Relaxed structures from a DFT study of these cases:
- cleavage on the (100) plane of Fe (Im-3m)
- the (100) surface of Fe (Im-3m); cut between atomic planes 1.39 Å apart

They can include metastable forms, forms that only their symmetry keeps from distorting, and reference structures, such as a clean host or a free molecule. Many lattices were held, and may come from another functional. Learned potentials proposed many of the starting structures, and made any amorphous part.

The crystal (Fe, net moment 2.1 μB), relaxed in PBEsol with the lattice free:
{"group": "Im-3m", "cell": {"a": 2.788}, "sites": [["Fe", "2a", 0, 0, 0]]}

A slab (11 Fe atoms, net moment 25.3 μB), relaxed in PBEsol with the first 3 atoms held:
11
Lattice="2.788 0 0 0 2.788 0 0 0 26.4" pbc="T T F"
Fe 1.395 1.393 11.826
Fe 0.001 2.787 13.22
Fe 1.395 1.393 14.614
Fe 1.395 1.399 6.249
Fe 0.001 0.003 7.621
Fe 1.395 1.395 9.048
Fe 0.001 0 10.436
Fe 0.001 2.786 16.004
Fe 1.395 1.391 17.392
Fe 0.001 2.783 18.819
Fe 1.395 1.387 20.191

The crystal (Fe, net moment 2.6 μB), relaxed in r2SCAN with the lattice free:
{"group": "Im-3m", "cell": {"a": 2.862}, "sites": [["Fe", "2a", 0, 0, 0]]}

The crystal (Fe, net moment 2.2 μB), relaxed in RPBE with the lattice free:
{"group": "Im-3m", "cell": {"a": 2.861}, "sites": [["Fe", "2a", 0, 0, 0]]}
